Relaxed structures from a DFT study of these cases:
- a Si vacancy with added H near the interface of SiO2 on the polar faces of 4H-SiC
- a Si vacancy near the interface of SiO2 on the polar faces of 4H-SiC

They can include metastable forms and reference structures, such as a clean host or a free molecule. Learned potentials proposed many of the starting structures, and made any amorphous part.

A periodic cell (C91H9O63Si119, charge +2, net moment 1 μB), relaxed in r2SCAN:
282
Lattice="11.0972 0 0 -0.4268 11.089 0 -0.8096 0.6209 25.9901" pbc="T T T"
C 4.058 4.631 0.495
C 4.929 1.631 0.637
C 3.175 7.623 0.615
C 10.853 0.107 0.748
C 7.963 1.038 0.714
C 1.885 2.381 0.745
C 0.962 5.287 0.698
C 6.165 6.857 0.688
C 8.282 9.023 0.689
C 2.319 10.559 0.743
C 10.011 3.042 0.768
C 7.028 3.882 0.763
C 9.194 6.05 0.782
C 0.19 8.286 0.787
C 5.305 9.812 0.769
Si 3.624 2.898 1.223
Si 2.759 5.861 1.161
Si 6.587 2.17 1.335
Si 5.734 5.128 1.284
Si 7.849 7.333 1.346
Si 4.879 8.085 1.321
Si 1.903 8.823 1.331
Si 7.03 10.32 1.255
Si 4.031 11.042 1.349
Si 1.458 0.659 1.364
Si 0.595 3.568 1.375
Si 8.733 4.303 1.378
Si -0.222 6.602 1.433
Si 9.982 9.502 1.365
Si 9.632 1.358 1.483
C 2.749 5.838 3.115
C 1.47 0.666 3.247
C 6.598 2.144 3.223
C 3.621 2.893 3.151
C 8.737 4.351 3.25
C 5.73 5.105 3.185
C 7.882 7.312 3.224
C 4.882 8.066 3.206
C 1.908 8.803 3.221
C 10.005 9.517 3.246
C 7.038 10.306 3.179
C 4.037 11.03 3.23
C 9.604 1.383 3.319
C 0.618 3.605 3.25
C -0.219 6.566 3.275
Si 3.184 1.176 3.846
Si 5.309 3.381 3.833
Si 2.341 4.12 3.811
Si 7.438 5.588 3.848
Si 4.45 6.338 3.817
Si 1.502 7.074 3.845
Si 6.59 8.569 3.83
Si 6.17 0.425 3.853
Si 0.211 1.891 3.913
Si 8.298 2.627 3.883
Si 10.444 4.839 3.884
Si 9.583 7.807 3.885
Si 3.609 9.305 3.857
Si 0.621 10.027 3.871
Si 8.728 10.749 3.889
C 6.173 0.411 5.746
C 3.185 1.168 5.749
C 5.316 3.373 5.734
C 2.345 4.117 5.722
C 7.446 5.59 5.738
C 4.457 6.338 5.722
C 1.496 7.069 5.738
C 6.594 8.559 5.73
C 0.203 1.893 5.788
C 8.299 2.627 5.764
C 10.446 4.846 5.763
C 9.591 7.804 5.763
C 3.611 9.298 5.752
C 0.623 10.029 5.764
C 8.73 10.751 5.769
Si 1.485 0.665 6.401
Si 9.583 1.391 6.386
Si 6.59 2.13 6.377
Si 3.616 2.885 6.382
Si 0.643 3.623 6.379
Si 8.732 4.355 6.373
Si 5.735 5.1 6.355
Si 2.765 5.832 6.371
Si -0.21 6.573 6.371
Si 7.873 7.32 6.359
Si 4.887 8.062 6.372
Si 1.908 8.797 6.379
Si 10.016 9.528 6.398
Si 7.024 10.273 6.389
Si 4.038 11.022 6.382
C 5.731 5.104 8.235
C -0.207 6.581 8.249
C 7.87 7.33 8.231
C 1.482 0.67 8.292
C 9.579 1.39 8.26
C 6.584 2.121 8.262
C 3.616 2.884 8.284
C 0.646 3.626 8.259
C 8.734 4.356 8.251
C 2.762 5.831 8.261
C 4.891 8.06 8.286
C 1.904 8.804 8.264
C 10.013 9.535 8.284
C 7.024 10.277 8.275
C 4.031 11.023 8.275
Si 6.998 3.85 8.846
Si 9.17 6.112 8.838
Si 7.881 0.91 8.926
Si 4.886 1.645 8.947
Si 1.915 2.399 8.932
Si 10.044 3.104 8.861
Si 4.041 4.605 8.919
Si 1.06 5.342 8.917
Si 6.18 6.817 8.887
Si 3.177 7.557 8.897
Si 0.205 8.3 8.909
Si 8.3 9.041 8.911
Si 5.317 9.792 8.913
Si 2.337 10.52 8.921
Si -0.658 11.265 8.917
C 10.053 3.097 10.723
C 6.987 3.841 10.698
C 9.169 6.124 10.688
C 2.975 7.508 10.743
C 7.891 0.927 10.839
C 1.908 2.413 10.838
C 4.044 4.609 10.828
C 1.047 5.334 10.828
C 6.225 6.775 10.76
C 0.188 8.302 10.801
C 8.298 9.044 10.808
C 5.358 9.995 10.767
C 2.322 10.532 10.812
C -0.667 11.281 10.808
C 4.878 1.656 10.877
Si 8.728 4.363 11.124
H 5.475 7.485 11.139
Si 1.467 0.686 11.432
Si 5.773 5.086 11.415
Si -0.255 6.566 11.421
Si 7.887 7.306 11.425
Si 10.008 9.557 11.422
Si 9.59 1.435 11.481
Si 6.606 2.162 11.473
Si 3.593 2.909 11.525
Si 0.6 3.623 11.482
Si 2.764 5.831 11.488
Si 1.89 8.828 11.46
Si 7.036 10.281 11.49
Si 3.996 11.002 11.524
C 8.743 4.343 12.847
C 1.477 0.687 13.285
C 5.819 5.086 13.293
C -0.278 6.54 13.318
C 7.905 7.281 13.324
C 1.882 8.807 13.326
C 10.019 9.567 13.282
C 6.623 2.178 13.399
C 0.568 3.632 13.427
C 2.789 5.864 13.379
C 7.029 10.283 13.371
C 4.013 10.991 13.432
C 9.59 1.461 13.45
C 3.583 2.93 13.478
Si 7.638 5.446 13.837
C 4.926 8.081 13.797
Si 8.355 2.887 13.913
Si 10.196 4.802 13.883
Si 1.426 7.08 13.929
Si 9.608 7.826 13.886
Si 0.614 10.06 13.92
Si 6.166 0.435 14.003
Si 3.158 1.163 13.996
Si 0.228 1.885 14.029
Si 5.349 3.413 13.994
Si 4.548 6.281 13.985
Si 8.74 10.791 13.971
Si 2.245 4.204 14.077
Si 6.7 8.547 14.071
Si 3.525 9.258 14.129
C 8.72 4.414 15.177
H 1.272 7.14 15.376
O 9.6 7.974 15.513
O 6.048 0.442 15.612
O 2.954 1.04 15.621
O 5.519 3.588 15.622
O 4.761 6.092 15.606
O 0.656 10.233 15.559
O 8.785 10.548 15.599
O 0.438 1.679 15.682
O 1.987 4.488 15.684
O 7.073 8.586 15.683
O 3.228 9.006 15.735
Si 8.57 9.041 16.199
Si 1.532 0.556 16.264
H 8.7 4.452 16.263
Si 5.175 4.855 16.579
H 10.413 1.791 17.137
Si 2.392 5.117 17.139
O 2.447 6.733 17.132
Si 6.222 0.766 17.179
Si 3.05 8.245 17.18
O 7.456 1.797 17.319
O 3.86 4.512 17.448
O 6.268 5.24 17.693
O 4.89 1.482 17.775
O 4.539 8.193 17.79
O 8.837 8.991 17.761
O 6.08 10.422 17.889
O 1.237 11.496 17.856
O 10.016 1.536 17.981
O 2.054 9.072 18.147
Si 8.605 2.168 18.4
O 1.482 4.558 18.352
O 8.728 3.79 18.523
Si 5.581 9.073 18.645
O 8.96 6.497 18.714
Si 8.409 8.003 18.971
O 6.796 8.081 19.026
Si 1.462 10.325 18.988
Si 4.553 2.215 19.189
O 2.985 2.583 19.32
Si 5.886 5.035 19.3
O 5.476 3.486 19.484
Si 8.71 5.091 19.494
Si 1.872 3.685 19.68
O 0.036 10.049 19.679
O 8.143 1.468 19.787
H 4.841 5.948 19.753
O 4.847 9.54 19.994
O 0.521 2.982 20.232
O 7.241 5.239 20.161
O 2.494 10.663 20.21
O 4.971 1.145 20.317
O 9.034 8.593 20.327
O 9.814 4.883 20.65
Si 4.053 10.748 20.689
Si 10.071 9.716 20.846
O 2.424 4.651 20.893
Si 8.651 1.187 21.288
Si -0.527 3.611 21.31
O 9.234 11.007 21.342
O 9.495 2.5 21.748
O 1.053 6.717 21.754
O -0.232 9.057 22.101
O 7.338 0.944 22.227
Si 1.639 5.26 22.176
O 4.515 10.645 22.243
O 0.393 4.241 22.518
Si 0.195 7.658 22.749
Si 5.615 11.514 23.066
O 9.961 6.81 23.191
O 2.52 5.525 23.516
O 5.217 1.555 23.848
O 8.822 4.462 24.093
O 1.136 7.921 24.054
O 4.109 3.701 24.217
O 9.766 2.027 24.311
O 5.087 5.983 24.309
O 3.944 8.18 24.263
O 6.697 8.228 24.278
O 2.402 10.119 24.328
O 8.715 10.364 24.326
O 6.159 10.642 24.31
O 0.002 11.227 24.322
O 2.608 1.593 24.362
Si 9.586 5.875 24.434
Si 3.678 5.178 24.588
Si 4.067 2.204 24.736
Si 2.446 8.561 24.746
Si 5.327 7.508 24.801
Si 7.32 9.665 24.818
Si 1.502 11.318 24.883
Si 9.636 11.618 24.866
Si 8.795 3.115 25.025
O 7.442 2.133 25.318
O -0.107 5.695 25.284
O 8.567 6.766 25.356
H 0.993 3.015 25.639
H 6.25 4.489 25.658
H -0.638 8.856 25.682
H 4.464 10.443 25.666

A periodic cell (C91H9O63Si119, charge +3), relaxed in r2SCAN:
282
Lattice="11.0972 0 0 -0.4268 11.089 0 -0.8096 0.6209 25.9901" pbc="T T T"
C 4.059 4.628 0.499
C 4.928 1.63 0.645
C 3.17 7.619 0.619
C 7.962 1.033 0.727
C 0.971 5.294 0.717
C 6.158 6.857 0.692
C 8.277 9.021 0.694
C 10.852 0.105 0.756
C 1.885 2.374 0.755
C 10.014 3.042 0.78
C 7.033 3.881 0.769
C 9.185 6.059 0.806
C 0.184 8.283 0.8
C 5.303 9.811 0.778
C 2.317 10.553 0.753
Si 2.753 5.847 1.147
Si 3.624 2.893 1.217
Si 7.035 10.315 1.246
Si 6.594 2.166 1.328
Si 5.736 5.123 1.268
Si 7.854 7.315 1.328
Si 4.876 8.078 1.309
Si 1.897 8.812 1.325
Si 4.031 11.037 1.346
Si 1.459 0.653 1.364
Si 0.605 3.571 1.367
Si 8.74 4.307 1.368
Si -0.223 6.579 1.419
Si 9.983 9.494 1.359
Si 9.635 1.356 1.48
C 2.749 5.836 3.122
C 6.595 2.141 3.231
C 3.617 2.89 3.164
C 5.729 5.102 3.188
C 7.878 7.312 3.228
C 4.878 8.065 3.212
C 1.906 8.798 3.231
C 7.034 10.305 3.186
C 4.034 11.029 3.241
C 1.469 0.661 3.26
C 9.602 1.379 3.328
C 0.62 3.602 3.26
C 8.738 4.347 3.254
C -0.217 6.564 3.285
C 10.002 9.516 3.258
Si 6.17 0.419 3.844
Si 3.184 1.17 3.845
Si 5.308 3.374 3.813
Si 2.34 4.12 3.807
Si 7.442 5.583 3.818
Si 4.445 6.332 3.79
Si 1.5 7.066 3.836
Si 6.593 8.568 3.803
Si 3.605 9.302 3.843
Si 0.211 1.888 3.907
Si 8.3 2.623 3.87
Si 10.448 4.836 3.872
Si 9.587 7.798 3.86
Si 0.621 10.02 3.868
Si 8.725 10.744 3.884
C 5.31 3.363 5.74
C 2.344 4.124 5.743
C 7.446 5.585 5.733
C 4.453 6.335 5.723
C 6.592 8.559 5.73
C 6.168 0.406 5.756
C 3.185 1.163 5.768
C 0.2 1.891 5.797
C 8.296 2.623 5.767
C 10.444 4.844 5.768
C 1.498 7.069 5.752
C 9.596 7.803 5.767
C 3.605 9.3 5.767
C 0.625 10.022 5.782
C 8.72 10.746 5.786
Si 8.735 4.347 6.348
Si 5.729 5.09 6.284
Si 7.879 7.322 6.287
Si 4.88 8.064 6.307
Si 1.48 0.664 6.397
Si 9.579 1.389 6.375
Si 6.589 2.124 6.36
Si 3.606 2.883 6.375
Si 0.64 3.622 6.372
Si 2.76 5.843 6.377
Si -0.208 6.569 6.356
Si 1.907 8.79 6.391
Si 10.014 9.532 6.388
Si 7.01 10.274 6.39
Si 4.039 11.021 6.391
C 8.733 4.351 8.25
C 5.727 5.084 8.244
C -0.207 6.582 8.249
C 7.885 7.328 8.235
C 1.475 0.67 8.302
C 9.57 1.387 8.264
C 6.577 2.116 8.26
C 3.613 2.881 8.293
C 0.644 3.631 8.267
C 2.767 5.856 8.309
C 4.894 8.052 8.287
C 1.92 8.792 8.305
C 10.011 9.531 8.29
C 6.996 10.267 8.314
C 4.036 11.004 8.312
Si 6.177 6.813 8.525
Si 10.044 3.097 8.85
Si 7.009 3.834 8.809
Si 9.182 6.094 8.8
Si 7.868 0.911 8.913
Si 4.878 1.642 8.939
Si 1.904 2.401 8.923
Si 4.016 4.601 8.904
Si 1.056 5.349 8.911
Si 0.204 8.301 8.902
Si 8.299 9.058 8.888
Si 2.322 10.528 8.928
Si -0.669 11.268 8.907
Si 3.206 7.578 8.965
Si 5.293 9.762 8.969
C 10.048 3.093 10.721
C 6.997 3.836 10.67
C 9.163 6.106 10.66
C 7.847 0.893 10.832
C 1.894 2.425 10.84
C 4.033 4.63 10.819
C 1.076 5.371 10.832
C 0.202 8.301 10.804
C 8.268 9.039 10.791
C 2.3 10.546 10.821
C -0.688 11.283 10.809
C 4.87 1.639 10.881
C 3.327 7.669 10.924
C 5.209 9.642 10.924
Si 8.744 4.337 11.12
H 5.512 7.475 11.196
Si 1.452 0.69 11.435
Si -0.218 6.579 11.429
Si 10.038 9.566 11.427
Si 9.566 1.421 11.479
Si 6.585 2.113 11.486
Si 3.571 2.871 11.537
Si 0.602 3.637 11.481
Si 5.705 4.792 11.487
Si 2.788 5.905 11.499
Si 8.156 7.369 11.483
Si 1.901 8.837 11.458
Si 6.955 10.25 11.473
Si 3.981 10.989 11.517
C 4.734 8.223 11.563
C 8.722 4.346 12.839
C 4.844 8.11 13.218
C 1.45 0.699 13.285
C 5.804 5.121 13.251
C -0.31 6.551 13.32
C 7.848 7.273 13.265
C 1.839 8.825 13.319
C 9.991 9.575 13.288
C 6.992 10.301 13.332
C 6.595 2.195 13.406
C 0.543 3.643 13.423
C 2.758 5.878 13.384
C 3.987 11.006 13.421
C 9.559 1.462 13.453
C 3.558 2.941 13.487
Si 7.631 5.434 13.817
Si 8.338 2.887 13.914
Si 10.179 4.802 13.879
Si 4.514 6.36 13.88
Si 1.399 7.103 13.936
Si 9.593 7.844 13.886
Si 6.594 8.565 13.917
Si 0.593 10.077 13.929
Si 6.135 0.439 14.001
Si 3.13 1.161 14.004
Si 0.203 1.891 14.027
Si 5.313 3.412 14.008
Si 3.517 9.251 14.035
Si 8.694 10.791 13.964
Si 2.213 4.219 14.084
C 8.691 4.43 15.169
H 1.216 7.176 15.377
O 4.843 6.269 15.487
O 9.43 7.928 15.491
O 6.893 8.552 15.542
O 6.035 0.444 15.599
O 2.928 1.046 15.623
O 5.52 3.728 15.592
O 3.364 8.93 15.632
O 0.638 10.245 15.564
O 8.663 10.503 15.577
O 0.412 1.694 15.672
O 1.937 4.523 15.676
Si 8.375 9 16.154
Si 1.5 0.578 16.274
H 8.661 4.477 16.254
Si 5.186 5.034 16.521
Si 2.364 5.187 17.119
O 2.406 6.803 17.069
Si 3.08 8.281 17.131
Si 6.218 0.731 17.18
H 10.427 1.867 17.204
O 7.437 1.778 17.31
O 3.866 4.66 17.355
O 6.267 5.387 17.648
O 8.659 8.94 17.703
O 4.868 1.409 17.766
O 4.539 8.176 17.793
O 6.101 10.37 17.842
O 1.615 0.463 17.862
O 9.987 1.526 17.991
O 2.105 9.183 18.042
O 1.49 4.626 18.344
Si 8.574 2.162 18.407
O 8.695 3.787 18.493
O 8.927 6.484 18.694
Si 5.564 9.069 18.666
Si 8.353 7.975 18.973
Si 1.463 10.36 18.968
Si 4.55 2.231 19.14
O 6.741 8.056 19.105
O 2.994 2.649 19.23
Si 5.879 5.065 19.249
O 5.507 3.498 19.303
Si 8.694 5.078 19.485
O 0.048 10.008 19.639
Si 1.88 3.726 19.663
H 4.807 5.925 19.737
O 8.108 1.467 19.789
O 4.813 9.611 19.964
O 7.218 5.233 20.137
O 0.531 3.005 20.189
O 2.479 10.713 20.192
O 4.939 1.218 20.327
O 9.039 8.591 20.277
O 9.8 4.866 20.63
Si 4.034 10.811 20.692
Si 10.079 9.7 20.819
O 2.44 4.664 20.884
Si 8.653 1.175 21.283
Si -0.516 3.605 21.292
O 9.237 10.995 21.294
O 9.519 2.48 21.72
O 1.052 6.714 21.747
O -0.238 9.041 22.076
O 7.348 0.937 22.23
Si 1.646 5.263 22.175
O 4.511 10.682 22.232
O 0.406 4.23 22.492
Si 0.19 7.649 22.749
Si 5.622 11.524 23.078
O 9.965 6.8 23.196
O 2.524 5.527 23.512
O 5.228 1.566 23.858
O 1.132 7.925 24.048
O 8.828 4.462 24.1
O 4.098 3.698 24.219
O 9.773 2.03 24.311
O 5.086 5.979 24.314
O 3.938 8.174 24.263
O 6.687 8.232 24.276
O 2.403 10.117 24.335
O 8.71 10.369 24.328
O 6.154 10.64 24.312
O 0 11.222 24.33
O 2.612 1.585 24.367
Si 9.594 5.877 24.458
Si 3.676 5.176 24.591
Si 4.067 2.203 24.743
Si 2.442 8.557 24.748
Si 5.325 7.506 24.803
Si 7.319 9.661 24.821
Si 1.5 11.313 24.89
Si 9.634 11.62 24.871
Si 8.802 3.118 25.031
O 7.453 2.13 25.325
O -0.092 5.651 25.282
O 8.564 6.771 25.354
H 0.995 3.005 25.649
H 6.253 4.489 25.664
H -0.644 8.857 25.693
H 4.459 10.444 25.674

A periodic cell (C91H9O63Si119, charge +3), relaxed in r2SCAN:
282
Lattice="11.0972 0 0 -0.4268 11.089 0 -0.8096 0.6209 25.9901" pbc="T T T"
C 4.057 4.63 0.493
C 4.928 1.63 0.636
C 3.175 7.623 0.611
C 10.854 0.105 0.745
C 7.966 1.037 0.706
C 1.885 2.38 0.742
C 0.961 5.284 0.69
C 6.166 6.856 0.685
C 8.283 9.022 0.687
C 2.319 10.559 0.74
C 10.01 3.04 0.764
C 7.028 3.879 0.76
C 9.196 6.047 0.775
C 0.192 8.286 0.784
C 5.304 9.812 0.766
Si 3.623 2.899 1.221
Si 2.759 5.863 1.158
Si 6.582 2.169 1.333
Si 5.732 5.129 1.281
Si 7.847 7.335 1.344
Si 4.878 8.085 1.317
Si 1.903 8.824 1.328
Si 7.027 10.32 1.251
Si 4.029 11.043 1.346
Si 1.457 0.658 1.362
Si 0.593 3.567 1.373
Si 8.731 4.302 1.375
Si -0.223 6.605 1.432
Si 9.981 9.503 1.364
Si 9.633 1.358 1.482
C 2.749 5.837 3.113
C 1.47 0.665 3.246
C 6.599 2.14 3.22
C 3.621 2.891 3.151
C 0.619 3.603 3.249
C 8.737 4.349 3.247
C 5.73 5.103 3.184
C 7.884 7.31 3.222
C 4.882 8.065 3.203
C 1.908 8.802 3.22
C 10.005 9.516 3.246
C 7.039 10.304 3.177
C 4.037 11.029 3.229
C 9.604 1.382 3.318
C -0.218 6.565 3.273
Si 3.184 1.175 3.846
Si 5.307 3.38 3.831
Si 2.34 4.12 3.81
Si 7.438 5.587 3.846
Si 4.45 6.338 3.814
Si 1.502 7.074 3.843
Si 6.589 8.569 3.828
Si 6.169 0.423 3.852
Si 0.21 1.891 3.913
Si 8.298 2.627 3.882
Si 10.443 4.838 3.883
Si 9.583 7.807 3.883
Si 3.609 9.304 3.855
Si 0.621 10.027 3.87
Si 8.726 10.748 3.889
C 6.173 0.408 5.747
C 5.316 3.369 5.731
C 2.345 4.117 5.724
C 7.447 5.588 5.737
C 4.459 6.336 5.722
C 1.497 7.069 5.738
C 6.594 8.556 5.73
C 3.185 1.166 5.75
C 0.203 1.892 5.789
C 8.3 2.625 5.763
C 10.446 4.845 5.762
C 9.592 7.803 5.761
C 3.613 9.296 5.752
C 0.623 10.028 5.765
C 8.728 10.749 5.772
Si 1.485 0.664 6.402
Si 9.583 1.39 6.386
Si 6.591 2.128 6.375
Si 3.617 2.883 6.382
Si 0.643 3.622 6.379
Si 8.733 4.353 6.372
Si 5.737 5.096 6.352
Si 2.767 5.832 6.369
Si -0.21 6.571 6.369
Si 7.876 7.317 6.357
Si 4.888 8.059 6.367
Si 1.909 8.796 6.376
Si 10.017 9.526 6.398
Si 7.022 10.269 6.389
Si 4.039 11.02 6.38
C 5.734 5.098 8.231
C -0.205 6.58 8.246
C 7.874 7.327 8.228
C 1.48 0.67 8.294
C 9.579 1.388 8.261
C 6.584 2.118 8.26
C 3.616 2.883 8.284
C 0.647 3.626 8.26
C 8.736 4.353 8.251
C 2.764 5.83 8.266
C 4.894 8.054 8.293
C 1.902 8.807 8.265
C 10.013 9.534 8.285
C 7.022 10.272 8.282
C 4.028 11.022 8.279
Si 7.002 3.846 8.844
Si 9.173 6.108 8.836
Si 7.878 0.909 8.924
Si 4.887 1.647 8.942
Si 1.914 2.399 8.932
Si 10.044 3.102 8.861
Si 4.045 4.602 8.917
Si 1.059 5.342 8.912
Si 6.19 6.806 8.883
Si 3.171 7.561 8.888
Si 0.202 8.298 8.903
Si 8.302 9.036 8.91
Si 5.311 9.794 8.912
Si 2.331 10.525 8.921
Si -0.66 11.264 8.918
C 10.057 3.092 10.723
C 6.994 3.83 10.696
C 9.179 6.117 10.687
C 6.241 6.758 10.748
C 7.88 0.915 10.836
C 1.909 2.413 10.839
C 4.051 4.603 10.828
C 1.057 5.344 10.822
C 2.957 7.516 10.755
C 0.196 8.294 10.796
C 8.304 9.035 10.809
C 5.346 9.996 10.786
C 2.319 10.537 10.814
C -0.666 11.279 10.809
C 4.885 1.65 10.873
Si 8.735 4.355 11.126
H 5.499 7.463 11.131
Si 1.463 0.69 11.437
Si 5.786 5.074 11.413
Si -0.248 6.561 11.427
Si 7.898 7.292 11.424
Si 10.015 9.561 11.428
Si 9.594 1.426 11.486
Si 6.61 2.155 11.48
Si 3.59 2.902 11.531
Si 0.607 3.618 11.486
Si 2.781 5.817 11.506
Si 1.892 8.846 11.483
Si 7.045 10.261 11.507
Si 3.984 11 11.547
C 8.743 4.343 12.849
C 1.475 0.69 13.288
C 5.819 5.089 13.287
C -0.279 6.54 13.321
C 7.902 7.279 13.32
C 1.875 8.811 13.336
C 10.019 9.568 13.286
C 6.621 2.18 13.402
C 0.567 3.635 13.426
C 2.787 5.865 13.384
C 7.029 10.286 13.375
C 4.01 10.999 13.44
C 9.586 1.461 13.451
C 3.582 2.932 13.482
Si 7.639 5.444 13.838
C 4.914 8.092 13.78
Si 8.355 2.888 13.918
Si 10.195 4.801 13.886
Si 1.423 7.081 13.936
Si 9.607 7.826 13.889
Si 0.609 10.066 13.93
Si 6.167 0.44 14.011
Si 3.153 1.169 14.005
Si 0.227 1.886 14.032
Si 5.349 3.416 13.997
Si 4.547 6.279 13.973
Si 8.742 10.792 13.979
Si 2.242 4.202 14.084
Si 6.704 8.548 14.062
Si 3.519 9.269 14.127
C 8.719 4.414 15.18
H 1.273 7.143 15.382
O 9.59 7.971 15.514
O 6.048 0.44 15.615
O 2.951 1.045 15.627
O 5.52 3.608 15.62
O 4.772 6.117 15.593
O 0.657 10.238 15.565
O 8.779 10.543 15.602
O 0.436 1.684 15.681
O 1.979 4.494 15.684
O 7.061 8.582 15.674
O 3.244 9.001 15.731
Si 8.558 9.036 16.203
Si 1.527 0.564 16.273
H 8.698 4.454 16.266
Si 5.18 4.878 16.578
Si 2.387 5.125 17.142
O 2.441 6.742 17.126
Si 6.223 0.763 17.186
H 10.42 1.817 17.156
Si 3.053 8.248 17.188
O 7.455 1.797 17.32
O 3.86 4.532 17.435
O 6.269 5.261 17.693
O 4.888 1.476 17.776
O 4.541 8.19 17.793
O 8.822 8.987 17.764
O 6.083 10.417 17.889
O 1.231 11.507 17.863
O 10.014 1.536 17.986
O 2.058 9.089 18.138
Si 8.602 2.17 18.404
O 1.481 4.564 18.353
O 8.725 3.792 18.523
O 8.957 6.498 18.716
Si 5.58 9.073 18.653
Si 8.404 8.001 18.98
O 6.791 8.079 19.039
Si 1.459 10.332 18.992
Si 4.552 2.218 19.186
O 2.985 2.589 19.309
Si 5.885 5.041 19.302
O 5.477 3.49 19.468
Si 8.709 5.091 19.497
Si 1.872 3.687 19.68
O 0.032 10.048 19.674
O 8.139 1.468 19.789
H 4.837 5.949 19.757
O 4.838 9.546 19.993
O 0.521 2.983 20.232
O 7.24 5.24 20.164
O 2.488 10.669 20.215
O 4.967 1.153 20.32
O 9.032 8.595 20.332
O 9.813 4.885 20.652
Si 4.048 10.755 20.691
Si 10.07 9.719 20.846
O 2.425 4.651 20.894
Si 8.651 1.189 21.289
Si -0.527 3.612 21.309
O 9.235 11.01 21.345
O 9.494 2.502 21.75
O 1.055 6.72 21.752
O -0.229 9.063 22.101
O 7.34 0.945 22.232
Si 1.638 5.261 22.173
O 4.511 10.65 22.244
O 0.391 4.244 22.519
Si 0.196 7.662 22.742
Si 5.616 11.514 23.064
O 9.961 6.815 23.186
O 2.517 5.527 23.517
O 5.222 1.552 23.857
O 8.819 4.463 24.093
O 1.133 7.923 24.053
O 4.111 3.7 24.217
O 9.765 2.025 24.31
O 5.09 5.98 24.309
O 3.946 8.178 24.26
O 6.703 8.222 24.279
O 2.407 10.12 24.329
O 8.717 10.36 24.326
O 6.157 10.637 24.309
O 0.003 11.224 24.32
O 2.607 1.595 24.361
Si 9.586 5.876 24.423
Si 3.678 5.177 24.58
Si 4.066 2.203 24.73
Si 2.447 8.56 24.737
Si 5.329 7.506 24.794
Si 7.321 9.662 24.811
Si 1.503 11.318 24.876
Si 9.637 11.614 24.858
Si 8.796 3.114 25.019
O 7.442 2.129 25.319
O -0.109 5.701 25.283
O 8.571 6.767 25.356
H 0.993 3.015 25.636
H 6.248 4.485 25.655
H -0.637 8.856 25.679
H 4.464 10.443 25.663
